Relaxed structures: I4/mmm In(101) on Fm-3m Pt(111)

3 cells of In(101) on 4 of Pt(111), with [13-1] along [10-1]; the film is strained by −2.8% and −3.4% in the plane and +5.1% along its normal. The learned potential PET-MAD placed the film on the substrate, for up to three pairs of terminations. DFT then relaxed up to 6 Å on each side of the interface, with the rest of the substrate held and the rest of the film rigid, and the same atoms of each slab alone.

The interface (In15Pt24), relaxed in r2SCAN+rVV10:
39
Lattice="5.5655 0 0 -2.7828 4.8199 0 0 0 38.4" pbc="T T F"
Pt 1.393 0.808 6.65
Pt 4.176 0.808 6.65
Pt 0.002 3.218 6.65
Pt 2.785 3.218 6.65
Pt 0.001 1.607 8.941
Pt 2.784 1.607 8.941
Pt -1.39 4.017 8.941
Pt 1.392 4.017 8.941
Pt 0 0 11.193
Pt 2.783 0 11.193
Pt -1.391 2.41 11.193
Pt 1.391 2.41 11.193
Pt 1.367 0.819 13.44
Pt 4.15 0.818 13.439
Pt -0.023 3.229 13.439
Pt 2.758 3.229 13.44
Pt -0.031 1.631 15.704
Pt 2.747 1.629 15.704
Pt -1.425 4.044 15.704
Pt 1.359 4.041 15.712
Pt 2.764 0.02 18.042
Pt 5.542 0.023 18.044
Pt 1.368 2.433 18.044
Pt 4.149 2.433 18.005
In 1.377 0.826 20.272
In 1.38 4.037 20.279
In -1.393 2.434 20.628
In 1.396 0.795 23.272
In 1.392 4.01 23.279
In -1.386 2.41 23.558
In 3.289 1.061 26.239
In 0.507 2.668 26.239
In -2.276 4.274 26.239
In -0.408 1.037 29.036
In 2.374 2.643 29.036
In -0.408 4.25 29.036
In 1.459 1.029 31.827
In -1.324 2.636 31.827
In 1.459 4.242 31.827

The strained slab of I4/mmm In(101) alone (In15), relaxed in r2SCAN+rVV10:
15
Lattice="5.5655 0 0 -2.7828 4.8199 0 0 0 25.6" pbc="T T F"
In -0.44 0.987 7.218
In 2.341 2.595 7.215
In -0.439 4.202 7.22
In 1.421 0.966 10.018
In -1.36 2.576 10.011
In 1.427 4.177 10.021
In 3.266 0.968 12.797
In 0.483 2.575 12.797
In -2.299 4.182 12.797
In -0.432 0.944 15.595
In 2.351 2.55 15.595
In -0.432 4.157 15.595
In 1.436 0.936 18.385
In -1.347 2.543 18.385
In 1.436 4.15 18.385
